Relaxed structures from a DFT study of Si(CH3)(OH) adsorbed on W(110)

They can include metastable forms and reference structures, such as a clean host or a free molecule. Learned potentials proposed many of the starting structures, and made any amorphous part.

A slab (CH4OSiW64), relaxed in rev-vdW-DF2 with the first 32 atoms held:
71
Lattice="10.9878 0 0 -3.6626 10.3594 0 0 0 25" pbc="T T F"
W 0 0 6
W 2.747 0 6
W 5.494 0 6
W 8.241 0 6
W -0.916 2.59 6
W 1.831 2.59 6
W 4.578 2.59 6
W 7.325 2.59 6
W -1.831 5.18 6
W 0.916 5.18 6
W 3.663 5.18 6
W 6.41 5.18 6
W -2.747 7.769 6
W 0 7.769 6
W 2.747 7.769 6
W 5.494 7.769 6
W 0.916 1.295 8.243
W 3.663 1.295 8.243
W 6.41 1.295 8.243
W 9.156 1.295 8.243
W 0 3.885 8.243
W 2.747 3.885 8.243
W 5.494 3.885 8.243
W 8.241 3.885 8.243
W -0.916 6.475 8.243
W 1.831 6.475 8.243
W 4.578 6.475 8.243
W 7.325 6.475 8.243
W -1.831 9.064 8.243
W 0.916 9.064 8.243
W 3.663 9.064 8.243
W 6.41 9.064 8.243
W -0.002 0.005 10.489
W 2.748 0 10.487
W 8.241 0.001 10.488
W 1.826 2.592 10.49
W 4.569 2.569 10.455
W 7.32 2.592 10.494
W 10.065 2.596 10.493
W 0.915 5.18 10.488
W 3.667 5.174 10.499
W 6.397 5.189 10.497
W 9.152 5.183 10.493
W -2.732 7.786 10.458
W 0.007 7.769 10.484
W 2.762 7.759 10.495
W 5.5 7.769 10.5
W 1.834 10.353 10.483
W 3.673 1.305 12.636
W -1.839 9.051 12.64
W 0.915 1.292 12.661
W 6.421 1.289 12.663
W 9.156 1.307 12.663
W 5.463 3.828 12.662
W -0.011 3.881 12.661
W 2.729 3.878 12.658
W 8.241 3.888 12.69
W -0.903 6.466 12.662
W 1.822 6.47 12.651
W 7.377 6.526 12.661
W 0.921 9.064 12.653
W 3.669 9.079 12.651
W 6.41 9.083 12.662
W 4.544 6.502 12.774
Si 6.227 5.282 14.577
O 4.767 6.299 14.97
H 4.966 7.172 15.364
H 7.754 4.222 16.211
C 6.876 4.878 16.297
H 7.174 5.797 16.826
H 6.098 4.364 16.881

A slab (CH4OSiW64), relaxed in rev-vdW-DF2 with the first 32 atoms held:
71
Lattice="10.9878 0 0 -3.6626 10.3594 0 0 0 25" pbc="T T F"
W 0 0 6
W 2.747 0 6
W 5.494 0 6
W 8.241 0 6
W -0.916 2.59 6
W 1.831 2.59 6
W 4.578 2.59 6
W 7.325 2.59 6
W -1.831 5.18 6
W 0.916 5.18 6
W 3.663 5.18 6
W 6.41 5.18 6
W -2.747 7.769 6
W 0 7.769 6
W 2.747 7.769 6
W 5.494 7.769 6
W 0.916 1.295 8.243
W 3.663 1.295 8.243
W 6.41 1.295 8.243
W 9.156 1.295 8.243
W 0 3.885 8.243
W 2.747 3.885 8.243
W 5.494 3.885 8.243
W 8.241 3.885 8.243
W -0.916 6.475 8.243
W 1.831 6.475 8.243
W 4.578 6.475 8.243
W 7.325 6.475 8.243
W -1.831 9.064 8.243
W 0.916 9.064 8.243
W 3.663 9.064 8.243
W 6.41 9.064 8.243
W 0.899 5.149 10.447
W 0.009 0.001 10.486
W 5.503 0.005 10.49
W 8.244 0.011 10.482
W 1.836 2.583 10.488
W 4.579 2.593 10.485
W 7.324 2.599 10.49
W 10.066 2.583 10.491
W 3.658 5.181 10.496
W 6.395 5.19 10.496
W 9.149 5.181 10.49
W -2.744 7.768 10.483
W -0.002 7.759 10.489
W 2.752 7.779 10.497
W 5.485 7.77 10.504
W -0.905 10.351 10.492
W -0.001 3.879 12.637
W 1.792 6.376 12.637
W 6.455 9.096 12.626
W 0.923 1.3 12.662
W 3.674 1.293 12.659
W 6.413 1.293 12.654
W 9.162 1.296 12.657
W 2.75 3.866 12.665
W 5.481 3.91 12.658
W 8.237 3.894 12.655
W -0.932 6.486 12.661
W 4.608 6.481 12.733
W 7.328 6.502 12.663
W -1.798 9.066 12.665
W 0.946 9.094 12.72
W 3.658 9.097 12.702
Si 2.135 7.762 14.635
O 3.996 7.815 14.559
H 4.618 8.173 15.227
C 1.831 7.963 16.477
H 0.748 7.968 16.665
H 2.25 8.915 16.84
H 2.282 7.13 17.037

A slab (CH4OSiW64), relaxed in rev-vdW-DF2 with the first 32 atoms held:
71
Lattice="10.9878 0 0 -3.6626 10.3594 0 0 0 25" pbc="T T F"
W 0 0 6
W 2.747 0 6
W 5.494 0 6
W 8.241 0 6
W -0.916 2.59 6
W 1.831 2.59 6
W 4.578 2.59 6
W 7.325 2.59 6
W -1.831 5.18 6
W 0.916 5.18 6
W 3.663 5.18 6
W 6.41 5.18 6
W -2.747 7.769 6
W 0 7.769 6
W 2.747 7.769 6
W 5.494 7.769 6
W 0.916 1.295 8.243
W 3.663 1.295 8.243
W 6.41 1.295 8.243
W 9.156 1.295 8.243
W 0 3.885 8.243
W 2.747 3.885 8.243
W 5.494 3.885 8.243
W 8.241 3.885 8.243
W -0.916 6.475 8.243
W 1.831 6.475 8.243
W 4.578 6.475 8.243
W 7.325 6.475 8.243
W -1.831 9.064 8.243
W 0.916 9.064 8.243
W 3.663 9.064 8.243
W 6.41 9.064 8.243
W 0.015 0.016 10.46
W 8.255 0.007 10.487
W 1.835 2.595 10.491
W 4.58 2.587 10.49
W 7.326 2.59 10.484
W 10.07 2.594 10.491
W 0.91 5.176 10.488
W 3.657 5.175 10.484
W 6.4 5.188 10.497
W 9.15 5.183 10.487
W -0.001 7.77 10.483
W 2.75 7.76 10.488
W 5.482 7.766 10.492
W 8.235 7.775 10.498
W -0.91 10.357 10.488
W 1.837 10.356 10.489
W 0.907 1.283 12.643
W 5.494 3.859 12.639
W 1.824 6.473 12.646
W 3.66 1.287 12.661
W 6.411 1.284 12.658
W 9.143 1.293 12.658
W -0.005 3.882 12.656
W 2.742 3.871 12.652
W 8.231 3.889 12.655
W -0.912 6.478 12.654
W 4.556 6.459 12.735
W 7.354 6.484 12.663
W -1.816 9.064 12.665
W 0.925 9.063 12.663
W 3.646 9.064 12.688
W 6.453 9.071 12.705
Si 5.187 8.336 14.698
O 5.063 6.558 14.905
H 4.345 6.223 15.479
C 4.802 8.952 16.435
H 4.826 10.05 16.445
H 3.803 8.622 16.759
H 5.55 8.572 17.148

A slab (CH4OSiW64), relaxed in rev-vdW-DF2 with the first 32 atoms held:
71
Lattice="10.9878 0 0 -3.6626 10.3594 0 0 0 25" pbc="T T F"
W 0 0 6
W 2.747 0 6
W 5.494 0 6
W 8.241 0 6
W -0.916 2.59 6
W 1.831 2.59 6
W 4.578 2.59 6
W 7.325 2.59 6
W -1.831 5.18 6
W 0.916 5.18 6
W 3.663 5.18 6
W 6.41 5.18 6
W -2.747 7.769 6
W 0 7.769 6
W 2.747 7.769 6
W 5.494 7.769 6
W 0.916 1.295 8.243
W 3.663 1.295 8.243
W 6.41 1.295 8.243
W 9.156 1.295 8.243
W 0 3.885 8.243
W 2.747 3.885 8.243
W 5.494 3.885 8.243
W 8.241 3.885 8.243
W -0.916 6.475 8.243
W 1.831 6.475 8.243
W 4.578 6.475 8.243
W 7.325 6.475 8.243
W -1.831 9.064 8.243
W 0.916 9.064 8.243
W 3.663 9.064 8.243
W 6.41 9.064 8.243
W -0.003 0.006 10.493
W 2.747 0 10.482
W -0.899 2.607 10.459
W 1.838 2.588 10.487
W 4.587 2.585 10.49
W 7.339 2.598 10.489
W 0.92 5.185 10.491
W 3.664 5.174 10.487
W 6.41 5.18 10.486
W 9.153 5.184 10.492
W -0.006 7.766 10.489
W 2.742 7.764 10.483
W 5.483 7.778 10.497
W 8.233 7.773 10.489
W 1.835 10.35 10.49
W 4.565 10.356 10.493
W -0.008 3.872 12.643
W 4.577 6.45 12.639
W 1.828 6.46 12.649
W 0.903 9.063 12.644
W 0.93 1.292 12.662
W 3.672 1.293 12.662
W 6.4 1.288 12.703
W 9.205 1.305 12.693
W 2.747 3.878 12.658
W 5.498 3.873 12.659
W 8.227 3.885 12.659
W -0.922 6.471 12.656
W 7.313 6.482 12.662
W 3.631 9.04 12.741
W -1.83 9.068 12.654
W 6.438 9.081 12.662
Si 7.925 0.568 14.702
O 3.973 9.177 14.937
H 4.709 8.611 15.24
C 7.716 1.239 16.445
H 7.781 2.335 16.425
H 6.739 0.939 16.852
H 8.508 0.848 17.103

A slab (CH4OSiW64), relaxed in rev-vdW-DF2 with the first 32 atoms held:
71
Lattice="10.9878 0 0 -3.6626 10.3594 0 0 0 25" pbc="T T F"
W 0 0 6
W 2.747 0 6
W 5.494 0 6
W 8.241 0 6
W -0.916 2.59 6
W 1.831 2.59 6
W 4.578 2.59 6
W 7.325 2.59 6
W -1.831 5.18 6
W 0.916 5.18 6
W 3.663 5.18 6
W 6.41 5.18 6
W -2.747 7.769 6
W 0 7.769 6
W 2.747 7.769 6
W 5.494 7.769 6
W 0.916 1.295 8.243
W 3.663 1.295 8.243
W 6.41 1.295 8.243
W 9.156 1.295 8.243
W 0 3.885 8.243
W 2.747 3.885 8.243
W 5.494 3.885 8.243
W 8.241 3.885 8.243
W -0.916 6.475 8.243
W 1.831 6.475 8.243
W 4.578 6.475 8.243
W 7.325 6.475 8.243
W -1.831 9.064 8.243
W 0.916 9.064 8.243
W 3.663 9.064 8.243
W 6.41 9.064 8.243
W 2.745 0.006 10.488
W 10.987 -0.001 10.485
W 1.823 2.596 10.491
W 4.573 2.593 10.489
W 7.311 2.573 10.458
W 10.065 2.585 10.491
W -1.823 5.184 10.491
W 0.913 5.184 10.492
W 3.664 5.179 10.485
W 6.413 5.176 10.497
W -2.744 7.765 10.491
W 0.002 7.772 10.49
W 2.754 7.771 10.489
W 5.502 7.765 10.491
W 1.826 10.352 10.492
W 4.581 10.355 10.489
W 6.42 1.308 12.643
W 1.856 6.476 12.647
W -1.837 9.095 12.633
W 0.924 9.082 12.646
W 0.911 1.309 12.659
W 3.664 1.303 12.658
W 9.171 1.294 12.652
W 0.002 3.89 12.7
W 2.737 3.888 12.663
W 5.48 3.89 12.663
W 8.204 3.872 12.683
W -0.882 6.503 12.714
W 4.582 6.472 12.658
W 7.315 6.454 12.68
W 3.67 9.068 12.657
W 6.419 9.053 12.659
Si -1.631 4.82 14.678
H -0.896 7.401 14.741
C -1.263 6.554 15.388
H -2.173 6.949 15.866
H 9.316 3.02 16.005
O 9.477 3.974 16.111
H -0.466 6.403 16.133
